Relaxed surfaces of HgIn2Te4 (R3)

Miller indices refer to the conventional cell with roughly a = 15.9 Å, c = 10.8 Å. A slab's termination, or an adsorbate's site, needn't be the most stable one. Unless it was free, the lattice is the bulk crystal's, which may come from another functional.

A (11-20) slab (6 Hg, 12 In and 24 Te atoms), relaxed in r2SCAN+rVV10 with the first 20 atoms held:
42
Lattice="9.8654 0 0 3.9346 10.0484 0 0 0 29.7691" pbc="T T F"
In 6.879 9.792 11.562
Te 4.15 2.254 11.658
In 1.938 3.88 12.126
Te 3.08 6.503 12.281
In 10.759 8.273 12.691
Te 7.664 0.878 12.823
Te 5.784 8.856 13.958
Hg 9.941 0.877 14.644
Te 10.529 3.606 14.571
Te 9.694 7.325 15.126
Te 4.968 1.934 15.508
In 7.909 9.389 15.735
Te 4.085 6.129 16.083
Hg 2.814 3.667 16.434
Hg 11.834 7.862 16.867
Te 9.054 0.32 17.29
Te 7.956 4.594 17.401
In 6.838 1.962 17.572
In 5.814 6.225 18.247
Te 6.682 8.956 18.262
Te 2.865 2.203 6.941
Te 11.937 6.836 7.622
Te 7.03 1.142 8.112
In 11.459 4.161 8.188
Hg 4.803 2.992 8.765
Hg 10.233 8.717 8.961
Te 6.185 5.304 9.258
Te 5.024 9.62 9.418
In 4.069 6.947 9.656
In 8.805 1.186 10.278
Te 9.63 3.933 10.292
Te 8.647 7.661 10.918
Te 1.728 2.629 18.855
In 9.778 4.717 19.615
Te 10.993 7.255 19.617
In 4.052 3.436 20.043
In 8.794 8.919 20.128
Te 6.049 1.485 20.255
Te 4.879 5.881 20.841
Te 9.029 3.788 22.085
Hg 8.06 6.213 22.422
Te 7.483 8.782 22.547

A (11-20) slab (12 Hg, 24 In and 48 Te atoms), relaxed in r2SCAN+rVV10 with the first 42 atoms held:
84
Lattice="10.7912 0 0 3.5971 18.3726 0 0 0 30.3232" pbc="T T F"
Te 10.355 8.512 11.459
Te 6.758 17.698 11.459
In 4.432 1.758 12.116
In 11.626 10.944 12.116
Te 7.209 1.55 12.212
Te 3.612 10.737 12.212
In 7.917 4.203 12.68
In 4.32 13.39 12.68
Te 10.776 4.096 12.835
Te 7.179 13.282 12.835
In 11.626 6.777 13.245
In 8.029 15.963 13.245
Te 3.612 6.963 13.377
Te 10.806 16.149 13.377
Te 3.161 2.437 14.512
Te 10.355 11.623 14.512
Te 7.197 5.29 15.126
Te 3.6 14.476 15.126
Hg 4.441 4.843 15.198
Hg 11.635 14.029 15.198
Te 10.355 7.424 15.68
Te 6.758 16.61 15.68
Te 7.209 0.673 16.062
Te 3.612 9.859 16.062
In 4.432 0.652 16.289
In 11.626 9.838 16.289
Te 10.794 3.024 16.637
Te 7.197 12.21 16.637
Hg 8.038 3.31 16.988
Hg 4.441 12.496 16.988
Hg 11.635 5.627 17.421
Hg 8.038 14.813 17.421
Te 3.6 5.466 17.844
Te 10.794 14.652 17.844
Te 7.179 8.047 17.955
Te 3.582 17.233 17.955
In 4.32 8.127 18.126
In 11.514 17.313 18.126
In 0.723 1.449 18.801
Te 3.582 1.637 18.816
In 7.917 10.635 18.801
Te 10.776 10.823 18.816
Te 10.767 9.263 6.623
Te 2.988 11.988 7.425
Te 6.655 2.652 7.515
Hg 8.676 9.734 8.081
Te 7.161 14.399 8.146
Te 10.709 5.137 8.193
Te 10.912 16.781 8.616
In 8.07 4.568 8.701
Te 3.565 7.587 8.672
In 4.497 13.783 8.68
Hg 11.56 7.946 8.941
Hg 8.243 1.217 9.233
Hg 4.008 10.285 9.345
Hg 8.379 16.713 9.518
Te 10.811 12.598 9.945
Te 10.808 0.738 9.961
Te 3.569 3.409 9.981
Te 6.898 10.148 10.019
In 0.728 3.361 10.199
In 7.993 12.697 10.223
In 4.275 6.001 10.839
Te 7.148 6.197 10.804
In 11.542 15.197 10.834
Te 3.611 15.389 10.819
Te 3.104 13.192 19.447
Te 6.76 3.776 19.484
In 8.581 17.671 19.765
Te 10.762 6.193 20.169
In 7.949 6.33 20.152
Te 7.085 15.306 20.204
In 4.318 15.723 20.218
In 4.675 11.273 20.577
In 8.453 1.948 20.673
In 11.489 8.843 20.682
Te 3.57 8.712 20.798
Te 11.409 17.549 21.058
Te 11.012 2.412 21.346
Te 7.249 11.323 21.407
Te 13.836 16.706 22.438
Te 6.794 6.702 22.614
Hg 8.695 8.493 22.956
Te 10.868 9.982 23.111

A (01-12) slab (9 Hg, 18 In and 36 Te atoms), relaxed in r2SCAN+rVV10 with the first 27 atoms held:
63
Lattice="9.8654 0 0 0 15.9111 0 0 0 29.3661" pbc="T T F"
Te 4.968 5.777 11.828
In 6.838 3.713 11.855
Te 4.15 9.627 12.148
Te 2.794 14.115 12.194
Te 1.78 2.424 12.591
Hg 4.934 12.374 12.731
In 3.859 0.639 13.142
Te 0.664 6.714 13.5
Hg 2.814 4.851 13.561
Te 8.749 15.283 13.725
In 1.938 9.159 13.774
Te 9.647 10.978 13.826
In 1.009 13.505 14.258
Te 7.956 3.884 14.488
In 9.845 1.767 14.662
Te 6.088 11.951 15.238
Te 4.699 0.507 15.796
Hg 6.975 14.597 15.795
Te 4.085 5.202 16.023
In 5.814 3.038 16.119
Te 3.08 9.004 16.397
In 3.873 11.669 16.879
Te 2.002 13.733 16.852
Te 1.185 1.672 17.172
Te 9.694 6.16 17.218
Te 8.68 10.38 17.615
Hg 1.968 4.418 17.755
Te 5.729 6.458 7.181
Te 4.859 10.458 7.726
In 7.588 9.051 7.764
Te 3.711 14.81 7.906
Te 2.676 3.27 8.473
Hg 7.536 5.184 8.568
Te 1.8 7.433 8.723
Hg 5.313 12.875 8.972
In 4.201 1.177 9.178
In 3.917 5.638 9.193
Te 0.974 11.9 9.389
In 2.877 9.913 9.592
Te 9.149 3.989 10.284
Hg 9.841 6.985 10.759
Te 7.529 8.535 10.849
In 8.838 10.964 10.986
Te 7.079 13.18 11.085
Te 6.019 1.047 11.356
In 0.882 8.573 18.098
Hg 9.605 12.946 18.253
Te 7.506 14.713 18.578
In 8.893 1.218 18.885
Te 6.712 3.055 18.857
Te 5.965 7.58 18.889
In 7.937 5.567 19.323
Te 4.866 11.95 19.63
In 7.062 10.008 19.855
Hg 3.723 6.654 20.176
Te 3.227 3.964 20.356
In 2.508 10.855 20.55
Te 1.564 8.289 20.885
In 0.673 3.636 21.337
Te 0.409 12.552 21.257
Te 0.01 1.021 21.486
Te 8.883 5.715 21.921
Te 8.483 10.686 22.176

A (10-11) slab (6 Hg, 12 In and 24 Te atoms), relaxed in r2SCAN+rVV10 with the first 22 atoms held:
42
Lattice="9.8654 0 0 -2.9654 9.4092 0 0 0 31.5123" pbc="T T F"
In 3.975 4.34 11.635
Te 4.15 9.344 11.921
Hg 0.075 6.084 12.351
Te 2.747 1.973 12.618
Te -0.812 3.549 13.293
In 4.903 0.407 13.546
Te 4.968 5.917 13.706
Te 0.664 7.602 14.62
In 6.838 4.187 14.831
Hg 2.814 6.06 15.666
Te 6.046 1.677 15.846
Te 1.78 3.49 16.142
Te 7.956 5.737 16.966
In 3.859 2.275 17.561
Te 4.085 7.671 17.56
Te -0.172 9.119 18.06
In -0.021 4.04 18.243
Te 8.749 1.515 18.731
In 5.814 5.893 18.797
Hg 1.968 7.934 19.443
Te 4.699 3.58 19.876
In 1.009 0.296 20.131
Te 4.667 7.453 7.667
Hg 8.8 0.346 8.213
Te 3.959 0.198 8.276
Te 0.193 2.478 9.061
In 6.888 6.255 9.154
Te 5.718 3.685 9.485
In 2.777 8.155 9.783
In 2.075 0.623 10.221
Te 1.842 5.552 10.233
Hg 7.771 2.631 11.045
Te -2.158 7.777 11.368
Te 1.209 5.323 20.36
Hg 7.003 2.177 20.904
Te 6.742 7.278 21.095
Te 3.158 8.996 21.764
Te 1.895 1.865 22.222
In -0.942 5.741 22.151
In 0.632 9.203 22.832
Te 8.198 3.272 23.109
Te -0.07 7.116 24.39

A (21-31) slab (9 Hg, 18 In and 36 Te atoms), relaxed in r2SCAN+rVV10 with the first 34 atoms held:
63
Lattice="9.8654 0 0 -0.9692 17.0433 0 0 0 29.9497" pbc="T T F"
In 8.78 4.069 11.53
Te 1.056 5.907 11.517
Hg 5.78 7.178 11.939
Te 7.933 9.143 11.949
Te 4.814 12.632 11.86
Hg 3.04 10.482 12.22
Te 2.111 15.495 12.246
In -0.075 13.739 12.709
Te 9.647 1.647 12.791
Te 7.051 5.165 13.399
Hg 4.934 3.267 13.514
Te 3.629 8.102 13.558
Te 0.764 11.33 13.831
Te 7.711 15.06 14.031
Te 6.088 0.852 14.31
In 5.91 12.922 14.416
Te 2.794 4.554 14.804
In 2.904 16.312 14.827
In 1.009 2.444 15.228
Te 7.116 10.657 15.504
In 4.903 9.001 15.849
In 1.88 12.226 16.221
Te 4.021 14.063 16.207
Te 2.002 0.257 16.639
Te 8.749 3.745 16.551
Hg 8.745 15.335 16.63
Hg 6.975 1.595 16.911
Te 6.046 6.608 16.936
In 3.859 4.852 17.399
Te 2.747 9.804 17.482
Te 0.151 13.322 18.089
Hg 7.899 11.424 18.205
Te 6.594 16.259 18.248
Te 4.699 2.444 18.521
Te 2.014 4.619 7.005
Te 8.658 7.859 7.563
Hg 1.088 2.292 7.811
In 7.139 5.847 8.585
Te -0.366 16.949 8.838
Te 7.809 3.27 9.046
Te 4.71 6.956 9.328
Te 2.304 9.653 9.508
In 2.895 4.776 9.598
Hg 0.652 11.677 9.574
In -0.04 8.04 10.045
Te 8.681 13.557 9.969
Te 4.094 2.525 10.761
In 7.108 11.486 10.988
In 1.893 0.826 11.113
Te 1.738 6.238 18.644
Te 9.111 9.047 18.911
In 0.001 4.033 19.119
In 7.014 7.434 19.529
In 4.652 10.498 19.518
Te 5.841 12.865 19.469
Te 1.215 1.82 20.21
In 8.607 0.714 20.334
Te 7.966 5.128 20.88
Hg 3.147 5.813 20.915
In 5.81 3.224 21.036
Te 4.926 8.343 21.172
Te 6.741 0.923 22.262
Te 4.13 4.378 22.889

A (4-3-11) slab (9 Hg, 18 In and 36 Te atoms), relaxed in r2SCAN+rVV10 with the first 27 atoms held:
63
Lattice="11.6681 0 0 4.195 18.7621 0 0 0 27.0751" pbc="T T F"
Hg 11.565 7.789 11.578
Te 3.215 1.853 11.748
In 5.85 2.918 11.702
Te 13.526 15.84 11.804
Te 7.397 10.548 11.875
Hg 9.965 11.735 12.185
Te 1.949 6.044 12.315
Te 7.709 1.098 12.7
Te 5.613 15.104 12.809
In 8.312 15.834 13.193
Te 5.576 5.218 13.314
In 14.076 10.951 13.33
Te 11.537 9.859 13.531
In 8.26 5.918 13.659
Te 4.108 8.795 14.152
In 12.386 14.954 14.227
Te 9.861 13.779 14.261
Te 9.989 3.854 14.375
In 6.601 10.073 14.487
Hg 12.576 5.128 14.801
Te 8.062 18.136 14.761
Hg 6.551 0.095 15.18
In 5.031 13.986 15.305
Te 8.512 8.146 15.406
Te 14.064 12.921 15.35
Te 2.382 2.854 15.477
Hg 4.95 4.04 15.788
Te 3.555 1.195 7.296
Hg 6.132 1.059 7.968
Te 12.473 18.229 8.318
Te 11.271 3.346 8.897
Te 6.507 3.826 9.083
Hg 10.69 0.579 9.213
Te 10.48 12.611 9.565
In 7.279 18.634 9.659
In 8.99 4.503 9.998
Te 4.865 17.401 10.001
In 12.781 13.497 10.535
Te 9.048 16.509 10.489
Te 3.18 11.596 10.701
In 1.479 3.787 10.909
Te 8.935 7.057 11.009
In 11.541 17.706 10.96
Hg 5.629 12.602 11.785
Te 12.876 17.17 15.728
Te 6.791 12.094 16.304
Te 12.265 7.478 16.365
In 3.302 8.27 16.886
In 9.123 2.966 16.96
Te 6.486 2.137 17.122
In 6.744 17.518 17.171
Te 4.732 15.77 17.392
Te 10.824 1.003 17.787
Te 4.865 6.138 17.823
In 7.432 7.242 17.883
In 1.56 2.311 18.161
In 11.75 5.752 18.451
Te 2.991 10.414 18.549
Te 9.078 5.125 18.87
Hg 5.595 10.173 18.937
Te 3.396 0.429 19.099
Te 8.054 9.374 19.489
Te 1.844 4.438 19.952
